Relaxed surfaces of Hg2Be3Cu2Al2CdTe10 (C2)

Miller indices refer to the conventional cell with roughly a = 6.1 Å, b = 29.6 Å, c = 6.1 Å, beta = 90.0°. A slab's termination, or an adsorbate's site, needn't be the most stable one. Unless it was free, the lattice is the bulk crystal's, which may come from another functional.

A (010) slab (2 Al, 3 Be, 1 Cd, 2 Cu, 2 Hg and 10 Te atoms), relaxed in r2SCAN+rVV10 with the first 10 atoms held:
20
Lattice="6.0605 0 0 -0.0007 6.1079 0 0 0 29.1036" pbc="T T F"
Te 1.725 1.417 11.64
Te 4.335 4.691 11.64
Al 0 0 13.064
Cu 3.03 3.054 13.13
Te 4.686 1.7 14.544
Te 1.374 4.408 14.544
Be 0 3.054 16.047
Hg 3.03 0 16.059
Te 1.324 1.661 17.562
Te 4.736 4.447 17.562
Te 4.327 1.429 8.53
Te 1.733 4.679 8.53
Be 0 0 8.639
Be 3.03 0 10.103
Cd 0 3.054 10.115
Al 3.03 3.054 19.01
Cu 0 0 19.104
Te 4.211 1.234 20.558
Te 1.849 4.874 20.558
Hg 0 3.054 20.844

A (101) slab (10 Al, 15 Be, 5 Cd, 10 Cu, 10 Hg and 50 Te atoms), relaxed in r2SCAN+rVV10:
100
Lattice="8.6039 0 0 0 29.6643 0 0 0 23.445" pbc="T T F"
Te 4.31 4.315 6.937
Te 0.078 28.079 6.935
Te 4.666 16.388 7.05
Te 4.115 22.086 7
Te 0.361 10.524 7.079
Te 4.134 10.409 7.418
Te 8.489 16.358 7.432
Te 0.267 22.424 7.419
Te 8.57 4.529 7.495
Te 4.346 28.274 7.488
Hg 6.69 9.342 7.898
Hg 2.433 15.185 7.94
Be 2.166 21.084 7.928
Cd 6.524 21.064 7.872
Al 2.194 3.322 7.982
Cu 6.378 3.331 7.986
Be 2.092 9.259 8.014
Be 6.445 15.204 7.989
Cu 2.146 27.073 7.983
Al 6.573 27.077 7.981
Te 6.585 13.228 9.319
Te 2.324 19.133 9.311
Cd 4.408 5.701 9.393
Te 2.043 7.303 9.378
Cu 0.085 11.632 9.394
Cu 4.415 17.516 9.357
Hg 4.3 23.477 9.434
Hg 0.038 29.379 9.434
Be 0.069 23.637 9.533
Be 4.368 29.592 9.546
Te 2.368 1.356 9.646
Te 6.327 1.395 9.576
Be 0.043 5.863 9.551
Al 4.371 11.81 9.606
Al 0.088 17.742 9.63
Te 2.011 25.131 9.576
Te 6.68 25.087 9.622
Te 6.682 7.303 9.763
Te 2.14 13.193 9.824
Te 6.439 19.105 9.814
Te 0.136 4.365 11.544
Te 8.496 22.136 11.529
Te 4.416 28.067 11.508
Te 8.455 10.339 11.647
Te 4.164 16.253 11.618
Cu 2.235 2.874 11.723
Al 6.537 2.889 11.723
Hg 2.235 8.828 11.723
Be 6.537 8.771 11.723
Be 2.235 14.72 11.723
Hg 6.537 14.715 11.723
Cd 2.235 20.599 11.723
Be 6.537 20.646 11.723
Al 2.235 26.598 11.723
Cu 6.537 26.587 11.723
Te 4.619 10.339 11.798
Te 0.305 16.253 11.827
Te 4.334 4.365 11.901
Te 4.577 22.136 11.916
Te 0.053 28.067 11.937
Te 2.329 13.193 13.621
Te 6.635 19.105 13.631
Te 6.392 7.303 13.682
Te 2.102 1.356 13.799
Al 0.098 11.81 13.839
Al 4.382 17.742 13.815
Te 6.393 25.087 13.823
Te 6.747 1.395 13.869
Be 4.426 5.863 13.894
Be 4.401 23.637 13.912
Te 2.458 25.131 13.869
Be 0.101 29.592 13.899
Hg 0.169 23.477 14.011
Hg 4.431 29.379 14.011
Cd 0.061 5.701 14.052
Te 2.427 7.303 14.067
Cu 4.385 11.632 14.051
Te 6.488 13.228 14.126
Cu 0.055 17.516 14.088
Te 2.146 19.133 14.134
Be 2.378 9.259 15.431
Al 2.275 3.322 15.463
Cu 6.695 3.331 15.459
Hg 6.383 9.342 15.547
Hg 2.037 15.185 15.505
Be 6.629 15.204 15.456
Be 2.304 21.084 15.517
Cu 2.324 27.073 15.462
Al 6.501 27.077 15.464
Cd 6.549 21.064 15.573
Te 4.503 4.529 15.95
Te 0.336 10.409 16.027
Te 4.585 16.358 16.013
Te 4.202 22.424 16.026
Te 0.123 28.274 15.957
Te 4.109 10.524 16.366
Te 8.407 16.388 16.395
Te 0.354 22.086 16.445
Te 0.16 4.315 16.508
Te 4.391 28.079 16.51

A (010) slab (4 Al, 6 Be, 2 Cd, 4 Cu, 4 Hg and 20 Te atoms), relaxed in r2SCAN+rVV10 with the first 20 atoms held:
40
Lattice="8.6048 0 0 -0.0671 8.6037 0 0 0 29.2121" pbc="T T F"
Te 6.68 0.072 11.749
Te 6.194 4.23 11.749
Te 2.344 4.373 11.749
Te 1.858 8.532 11.749
Al 2.134 2.151 13.172
Cu 6.437 2.151 13.238
Cu 2.101 6.453 13.238
Al 6.403 6.453 13.172
Te 4.309 1.929 14.653
Te 8.565 2.372 14.653
Te -0.027 6.231 14.653
Te 4.229 6.674 14.653
Hg 0 0 16.168
Be 4.302 0 16.156
Be -0.034 4.302 16.156
Hg 4.269 4.302 16.168
Te 2.381 0.042 17.67
Te 1.888 4.26 17.67
Te 6.65 4.343 17.67
Te 6.157 8.562 17.67
Hg 6.681 4.243 6.772
Be 6.441 6.155 8.32
Te 8.504 1.931 8.672
Te 4.362 2.346 8.671
Te 4.172 6.232 8.651
Te 0.031 6.713 8.651
Be 2.129 2.161 8.782
Be 4.276 4.313 10.214
Cd 8.567 4.35 10.23
Cd 4.255 8.55 10.242
Be 8.519 8.587 10.24
Al 6.348 2.187 19.119
Al 2.189 6.417 19.119
Cu 2.062 2.173 19.197
Cu 6.476 6.431 19.197
Te 4.18 2.871 20.572
Te 4.358 5.733 20.572
Te 8.449 1.722 20.664
Te 0.089 6.881 20.665
Hg -0.033 4.301 20.942

A (10-1) slab (10 Al, 15 Be, 5 Cd, 10 Cu, 10 Hg and 50 Te atoms), relaxed in r2SCAN+rVV10:
100
Lattice="8.6048 0 0 0 29.6643 0 0 0 23.4739" pbc="T T F"
Te 4.301 4.321 6.919
Te 0.035 28.089 6.948
Te 4.047 22.131 6.997
Te 3.999 10.397 7.125
Te 8.312 16.397 7.111
Te 0.176 10.523 7.361
Te 4.485 16.316 7.421
Te 0.017 4.547 7.501
Te 0.213 22.386 7.502
Te 4.333 28.27 7.508
Cd 6.329 9.298 7.949
Hg 6.418 21.073 7.891
Cu 2.225 3.349 7.991
Al 6.401 3.348 7.998
Be 2.134 9.267 7.966
Hg 1.934 15.154 7.959
Be 6.531 15.183 8.006
Be 2.168 21.077 7.979
Al 2.116 27.061 8.031
Cu 6.556 27.118 7.981
Te 6.396 13.214 9.349
Te 2.06 19.117 9.338
Hg 4.287 5.617 9.418
Te 2.018 7.334 9.359
Cu 4.317 11.597 9.383
Cu 8.547 17.549 9.41
Cd 4.328 23.554 9.417
Hg 0.014 29.4 9.44
Be 0.027 5.898 9.54
Te 6.661 25.137 9.524
Te 2.351 1.391 9.567
Al 0.006 11.799 9.634
Al 4.28 17.702 9.616
Be 8.601 23.631 9.585
Be 4.323 29.603 9.554
Te 6.299 1.392 9.674
Te 1.979 25.109 9.721
Te 6.607 7.27 9.787
Te 2.253 13.162 9.837
Te 6.492 19.107 9.843
Te 0.025 4.365 11.522
Te 4.32 28.089 11.529
Te 4.548 10.307 11.636
Te 0.244 16.241 11.643
Te 8.437 22.165 11.589
Al 2.168 2.84 11.737
Cu 6.47 2.941 11.737
Be 6.47 8.739 11.737
Cd 2.168 8.808 11.737
Be 2.168 14.695 11.737
Hg 6.47 14.722 11.737
Hg 2.168 20.61 11.737
Be 6.47 20.665 11.737
Al 6.47 26.555 11.737
Cu 2.168 26.691 11.737
Te 8.392 10.307 11.838
Te 4.092 16.241 11.831
Te 4.504 22.165 11.884
Te 0.016 28.089 11.945
Te 4.311 4.365 11.952
Te 2.083 13.162 13.637
Te 6.449 19.107 13.631
Te 6.334 7.27 13.687
Te 6.642 1.392 13.8
Al 4.33 11.799 13.84
Te 2.357 25.109 13.753
Te 1.985 1.391 13.907
Be 4.309 5.898 13.934
Al 0.056 17.702 13.858
Be 4.34 23.631 13.889
Te 6.28 25.137 13.95
Be 0.013 29.603 13.92
Hg 4.322 29.4 14.034
Hg 0.049 5.617 14.056
Te 2.318 7.334 14.115
Cu 0.019 11.597 14.09
Te 6.545 13.214 14.125
Cu 4.394 17.549 14.064
Te 2.276 19.117 14.136
Cd 0.008 23.554 14.057
Al 2.22 27.061 15.443
Cu 2.111 3.349 15.483
Al 6.54 3.348 15.475
Be 2.202 9.267 15.508
Cd 6.612 9.298 15.525
Hg 2.402 15.154 15.515
Be 6.41 15.183 15.468
Be 2.168 21.077 15.495
Cu 6.384 27.118 15.493
Hg 6.523 21.073 15.583
Te 4.319 4.547 15.973
Te 4.123 22.386 15.972
Te 0.003 28.27 15.966
Te 4.16 10.523 16.113
Te 8.456 16.316 16.053
Te 0.337 10.397 16.349
Te 4.629 16.397 16.363
Te 0.289 22.131 16.477
Te 4.301 28.089 16.526
Te 0.035 4.321 16.555

A (041) slab (6 Al, 9 Be, 3 Cd, 6 Cu, 6 Hg and 30 Te atoms), relaxed in r2SCAN+rVV10 with the first 24 atoms held:
60
Lattice="6.0605 0 0 -3.0315 19.215 0 0 0 28.1753" pbc="T T F"
Te 1.356 0.374 11.434
Cu -0.001 17.63 11.556
Te -1.324 15.441 11.905
Be 0 13.386 12.017
Te -1.375 11.365 12.107
Al 0 9.141 12.478
Te 4.335 7.142 12.666
Cd 0 4.957 12.988
Te 4.536 2.648 13.405
Be 0.001 0.724 13.458
Te 1.674 17.885 13.502
Al 3.03 15.666 13.895
Te 1.324 13.669 14.055
Hg 3.03 11.453 14.382
Te 1.375 9.203 14.731
Cu 3.031 7.251 14.877
Te 1.726 5.06 15.194
Be 3.031 2.975 15.312
Te 1.526 1.041 15.357
Hg 0 17.914 15.747
Te -1.675 15.706 16.148
Cu 0 13.747 16.271
Te -1.324 11.557 16.619
Be 0 9.503 16.732
Te 1.566 0.012 7.054
Te -1.399 15.21 7.275
Te 4.273 11.022 7.645
Be -0.431 17.334 7.883
Al -0.484 13.085 8.371
Te 4.298 6.455 8.514
Te 4.72 2.594 8.639
Cd -0.495 8.87 8.805
Al 0.1 0.43 9.086
Be -0.365 4.675 9.291
Te 1.356 17.627 9.401
Hg 3.02 15.445 9.64
Cu 3.205 11.075 10.012
Te 1.462 13.064 10.06
Te 1.73 8.963 10.464
Be 3.005 6.839 10.553
Te 1.551 4.878 10.676
Hg 3.144 2.463 10.931
Te 4.762 7.434 16.768
Al 0.02 5.137 17.219
Te 4.344 3.169 17.385
Cd 0.183 1.084 17.881
Te 1.532 17.995 18.095
Te 1.688 13.978 18.185
Be 3.016 16.062 18.211
Hg 2.833 6.961 18.595
Te 1.479 9.665 18.682
Al 3.06 11.771 18.661
Cu 2.46 3.164 19.077
Be -0.382 18.253 19.49
Te 1.09 5.212 19.616
Hg -0.44 14.036 19.946
Cu -0.246 10.767 19.985
Te 1.71 1.067 20.195
Te -1.736 16.437 20.226
Te 4.052 11.98 21.076

A (150) slab (6 Al, 9 Be, 3 Cd, 6 Cu, 6 Hg and 30 Te atoms), relaxed in r2SCAN+rVV10 with the first 20 atoms held:
60
Lattice="6.1079 0 0 0.0016 21.2026 0 0 0 25.2701" pbc="T T F"
Te 4.769 2.214 11.43
Te 4.448 6.387 11.453
Be 0.001 0.155 11.594
Cu 0.001 4.414 11.576
Hg 0.001 8.657 11.573
Te 4.41 10.9 11.649
Al 0.002 12.918 11.552
Be 0.002 17.153 11.558
Te 4.846 19.253 11.565
Te 4.693 15.147 11.742
Hg 3.055 2.397 13.637
Te 1.701 12.865 13.572
Te 1.419 17.012 13.568
Te 1.265 0.23 13.698
Al 3.055 6.599 13.676
Be 3.056 10.831 13.684
Cu 3.056 15.038 13.719
Cd 3.056 19.282 13.715
Te 1.341 4.607 13.773
Te 1.662 8.826 13.841
Te 4.763 18.942 6.864
Te 4.274 2.001 7.081
Te 4.781 14.933 7.098
Te 4.591 10.953 7.182
Te 4.373 6.651 7.35
Be 5.752 17.016 7.83
Cu 5.569 21.135 7.824
Hg 5.732 4.143 7.9
Be 5.742 12.934 7.899
Al 5.643 8.785 8.028
Hg 3.298 19.353 9.161
Te 1.748 8.598 9.349
Al 3.076 2.18 9.39
Be 3.058 6.494 9.404
Cu 3.204 10.728 9.361
Te 1.469 12.692 9.388
Cd 3.116 15.028 9.37
Te 1.353 0.21 9.522
Te 1.334 17.17 9.514
Te 1.722 4.48 9.633
Te 4.781 6.585 15.686
Te 4.514 10.709 15.664
Te 4.862 2.383 15.817
Hg 0.032 13.059 15.847
Te 4.455 15.258 15.827
Al 0.061 17.32 15.827
Be 0.065 0.249 15.885
Be 0.011 4.477 15.893
Cu 0.139 8.728 15.929
Te 4.685 19.471 15.985
Al 2.574 10.929 17.342
Be 2.669 15.161 17.341
Cu 2.571 19.249 17.306
Cd 2.614 2.34 17.423
Hg 2.593 6.702 17.368
Te 1.251 0.065 17.957
Te 1.482 17.077 17.985
Te 1.066 4.558 18.069
Te 1.682 13.164 18.216
Te 1.243 8.987 18.259

A (051) slab (10 Al, 15 Be, 5 Cd, 10 Cu, 10 Hg and 50 Te atoms), relaxed in r2SCAN+rVV10 with the first 20 atoms held:
100
Lattice="6.0605 0 0 -0.0033 42.5749 0 0 0 23.2573" pbc="T T F"
Te 1.523 42.457 11.446
Te 1.674 16.828 11.468
Te 1.654 29.599 11.487
Be 3.031 1.809 11.615
Hg 3.03 10.338 11.63
Te 1.324 12.577 11.551
Al 3.03 14.579 11.613
Te 1.304 25.34 11.575
Al 3.029 27.348 11.609
Be 3.029 31.618 11.621
Cu 3.028 35.886 11.633
Hg 3.028 40.086 11.574
Te 1.726 3.894 11.729
Cu 3.031 6.107 11.656
Te 1.375 8.064 11.727
Be 3.03 18.874 11.652
Cd 3.029 23.133 11.653
Te 1.705 33.672 11.737
Te 1.353 37.847 11.728
Te 1.504 20.793 11.812
Te 1.604 4.319 6.996
Te 1.215 17.002 7.046
Te 1.225 29.779 6.987
Te 1.681 21.254 7.099
Te 1.628 33.967 7.074
Te 1.474 8.217 7.337
Te 1.134 12.367 7.293
Te 1.5 37.931 7.294
Te 1.13 42.133 7.283
Te 1.271 25.135 7.364
Hg 2.553 1.817 7.759
Be 2.627 6.216 7.919
Hg 2.524 14.597 7.886
Al 2.517 18.957 7.928
Cd 2.531 27.554 7.916
Al 2.552 31.749 7.947
Be 2.64 35.983 7.926
Cu 2.511 10.409 8.02
Be 2.626 23.295 7.957
Cu 2.529 40.173 7.981
Te 4.549 23.38 9.333
Te 4.671 40.29 9.32
Cd 0.124 3.967 9.355
Al 6.042 8.258 9.443
Te 4.638 10.501 9.361
Be 0.012 12.473 9.406
Cu 0.142 16.73 9.386
Hg 6.04 21.017 9.398
Be 6.056 25.334 9.442
Cu 0.191 29.563 9.367
Al 0.056 38.129 9.444
Be 0.054 42.313 9.432
Te 4.401 6.203 9.494
Hg 0.024 33.902 9.506
Te 4.388 36.077 9.483
Te 4.745 14.599 9.595
Te 4.439 18.721 9.631
Te 4.755 27.405 9.559
Te 4.485 31.51 9.62
Te 4.583 1.694 9.682
Te 4.757 6.118 13.574
Te 4.601 18.947 13.563
Te 4.698 35.92 13.609
Te 4.345 1.801 13.71
Te 4.355 31.661 13.668
Al 0.014 3.773 13.753
Be 0.037 8.126 13.789
Cu 0.127 12.403 13.837
Te 4.414 14.355 13.844
Hg 0.123 16.547 13.825
Be 6.018 20.914 13.779
Te 4.468 27.229 13.793
Al 0.003 33.689 13.821
Be 6.039 37.992 13.813
Te 4.776 10.247 13.861
Te 4.76 23.05 13.85
Cu 0.082 25.246 13.871
Te 4.565 39.933 13.912
Cd 0.185 42.26 13.949
Hg 0.202 29.65 14.008
Al 2.586 10.344 15.189
Al 2.564 23.146 15.231
Hg 2.693 5.707 15.295
Be 2.652 27.303 15.322
Cu 2.474 31.388 15.345
Be 2.651 40.056 15.325
Cu 2.471 1.651 15.402
Be 2.601 14.473 15.375
Cd 2.597 18.685 15.415
Hg 2.524 35.779 15.357
Te 1.314 8.249 15.874
Te 1.189 21.046 15.928
Te 1.287 38.163 15.859
Te 1.491 12.506 16.048
Te 1.511 25.305 16.037
Te 1.135 3.663 16.119
Te 1.22 33.441 16.086
Te 1.487 16.36 16.304
Te 1.667 29.186 16.29
Te 1.71 42 16.251

A (130) slab (8 Al, 12 Be, 4 Cd, 8 Cu, 8 Hg and 40 Te atoms), relaxed in r2SCAN+rVV10 with the first 30 atoms held:
80
Lattice="12.2158 0 0 0.001 17.3963 0 0 0 24.7143" pbc="T T F"
Te 4.693 15.749 10.466
Te 10.801 15.749 10.466
Be 0.002 0.342 10.777
Be 6.11 0.342 10.777
Te 1.663 9.107 10.961
Te 7.771 9.107 10.961
Te 4.845 2.378 11.295
Te 10.953 2.378 11.295
Be 3.056 11.089 11.298
Be 9.164 11.089 11.298
Te 1.702 13.089 11.685
Te 7.81 13.089 11.685
Be 0.002 4.412 11.837
Be 6.11 4.412 11.837
Te 4.77 6.448 12.179
Te 10.878 6.448 12.179
Cu 3.057 15.161 12.357
Cu 9.164 15.161 12.357
Te 1.42 17.113 12.692
Te 7.527 17.113 12.692
Cu 0.002 8.547 12.857
Cu 6.11 8.547 12.857
Te 4.449 10.49 13.218
Te 10.557 10.49 13.218
Cd 3.056 1.881 13.388
Cd 9.164 1.881 13.388
Te 1.266 3.971 13.895
Te 7.374 3.971 13.895
Hg 0.003 12.663 13.888
Hg 6.11 12.663 13.888
Te 0.929 13.972 7.336
Te 7.273 13.837 7.393
Te 3.969 7.404 7.789
Te 10.16 7.495 7.834
Cu 2.784 12.691 8.152
Te 0.999 0.682 8.541
Te 7.101 0.692 8.546
Cu 5.797 6.123 8.706
Cd 2.582 15.762 8.695
Cd 8.687 15.764 8.671
Cu 11.929 6.156 8.754
Hg 5.839 8.996 9.052
Hg 11.813 9.347 9.176
Te 10.348 11.69 9.236
Te 4.517 11.565 9.405
Hg 2.807 2.345 9.54
Hg 8.895 2.363 9.553
Al 12.148 13.522 9.749
Al 6.181 13.619 9.671
Te 1.453 4.923 9.914
Te 7.561 4.949 9.907
Al 9.204 6.983 10.229
Al 3.062 6.973 10.254
Hg 9.22 6.135 14.519
Te 4.412 14.828 14.464
Te 10.52 14.857 14.483
Hg 3.119 6.135 14.55
Al 6.025 16.887 14.916
Te 1.353 8.22 14.971
Te 7.464 8.222 14.968
Al 0.107 16.755 14.99
Be 5.669 3.634 15.493
Be 11.812 3.808 15.536
Al 3.1 10.204 15.521
Al 9.214 10.196 15.524
Te 10.923 1.577 15.623
Te 4.58 1.537 15.746
Be 2.577 14.402 15.934
Be 8.694 14.353 15.916
Te 7.7 12.239 16.204
Te 1.597 12.259 16.193
Be 5.621 7.664 16.405
Be 11.735 7.713 16.425
Cu 8.999 0.394 16.469
Te 4.756 5.436 16.708
Te 10.818 5.509 16.756
Te 7.403 16.067 16.997
Te 1.563 16.235 16.971
Te 4.591 9.471 17.438
Te 10.709 9.521 17.453

A (111) slab (6 Al, 9 Be, 3 Cd, 6 Cu, 6 Hg and 30 Te atoms), relaxed in r2SCAN+rVV10 with the first 20 atoms held:
60
Lattice="8.6039 0 0 -2.1342 14.9873 0 0 0 26.5392" pbc="T T F"
Te 6.631 3.133 11.448
Te 1.839 3.128 11.484
Hg 4.235 4.565 11.674
Be -0.067 4.672 11.69
Te 6.316 9.109 12.104
Al -0.067 10.485 12.533
Cu 4.235 10.55 12.542
Te 2.154 9.043 12.553
Te 2.044 14.969 12.95
Cu 2.067 1.402 13.389
Al 6.369 1.374 13.385
Te 6.426 14.903 13.406
Te 0.109 5.825 13.851
Te 4.025 5.774 14.203
Be 2.067 7.249 14.237
Cd 6.369 7.301 14.244
Te -0.306 11.638 14.896
Te 4.44 11.644 14.852
Hg 2.067 13.141 15.091
Be 6.369 13.129 15.09
Te 6.083 3.631 6.967
Te 2.363 3.707 7.231
Te 2.151 9.808 7.642
Hg -0.179 4.591 7.835
Be 4.357 4.769 8.019
Te 6.497 9.516 8.123
Te 8.489 0.649 8.483
Cu 0.079 10.612 8.831
Al 4.271 10.639 8.81
Te 4.285 0.44 9.043
Cu 6.369 2.054 9.033
Al 2.107 1.869 9.114
Te 4.412 6.505 9.655
Cd 2.036 8.061 9.846
Be 6.426 7.873 9.932
Te -0.224 6.42 9.993
Hg 6.474 14.028 10.641
Te 0.148 12.302 10.686
Te 4.116 12.355 10.732
Be 2.109 13.769 10.751
Te 2.216 2.647 15.674
Te 6.129 2.606 15.699
Be 4.201 4.096 16.001
Hg -0.189 4.244 16.129
Te 1.952 8.528 16.333
Al 4.218 9.804 16.736
Te 6.457 8.412 16.861
Al 2.112 0.472 16.952
Cu 6.181 0.497 16.993
Cu -0.075 10.064 16.951
Te 6.281 14.326 17.267
Cd 2.044 6.338 18.009
Be 6.298 6.31 17.989
Te 2.055 14.323 17.963
Te 4.389 4.924 18.297
Be 1.944 12.049 18.697
Te -0.353 5.182 18.766
Hg 6.527 11.978 18.775
Te 3.981 10.863 19.133
Te 0.193 10.731 19.449

A (11-1) slab (6 Al, 9 Be, 3 Cd, 6 Cu, 6 Hg and 30 Te atoms), relaxed in r2SCAN+rVV10 with the first 20 atoms held:
60
Lattice="8.6048 0 0 2.1344 14.9873 0 0 0 26.5684" pbc="T T F"
Hg 4.369 4.565 11.447
Be 8.672 4.672 11.463
Te 2.039 6.136 11.481
Te 6.7 6.081 11.861
Al 8.672 10.485 12.306
Cu 4.369 10.55 12.315
Te 6.497 11.982 12.299
Te 2.242 11.918 12.738
Te 8.668 2.857 13.125
Al 2.235 1.374 13.158
Cu 6.537 1.402 13.162
Te 4.407 2.787 13.611
Be 6.537 7.249 14.01
Cd 2.235 7.301 14.018
Te 4.612 8.778 14.159
Te 8.463 8.757 14.301
Be 2.235 13.129 14.863
Hg 6.537 13.141 14.864
Te 8.919 14.634 15.039
Te 4.156 14.622 15.121
Te 6.217 6.881 6.995
Te 2.419 6.984 7.473
Hg 8.593 5.743 7.653
Te 2.252 12.641 7.725
Be 4.375 5.658 7.784
Te 6.534 12.733 8.29
Te 4.283 3.396 8.561
Cu 8.768 11.551 8.623
Al 4.328 11.454 8.655
Te 8.674 3.451 9.29
Cu 2.282 2.25 9.542
Al 6.378 2.315 9.606
Cd 6.54 7.846 9.669
Be 2.188 7.883 9.744
Te 8.872 9.39 9.903
Te 4.169 9.308 10.09
Hg 2.181 13.464 10.416
Be 6.492 13.692 10.542
Te 2.389 0.14 10.827
Te 6.326 0.141 10.901
Te 6.399 5.47 15.652
Be 4.391 4.048 15.809
Hg 8.654 3.736 15.886
Te 2.381 5.433 16.084
Te 2.169 11.317 16.481
Al 4.393 9.932 16.565
Cu 8.721 9.719 16.728
Te 6.622 11.265 16.971
Al 6.548 0.907 17.412
Cu 2.292 0.744 17.52
Te 4.38 2.352 17.492
Be 2.287 7.133 17.75
Cd 6.679 7.18 17.802
Te 8.76 2.131 18.047
Te 4.228 8.289 18.582
Be 6.462 13.031 18.564
Te 9.025 8.147 18.732
Hg 2.367 13.119 18.655
Te 8.456 14.091 19.329
Te 4.68 14.119 19.56
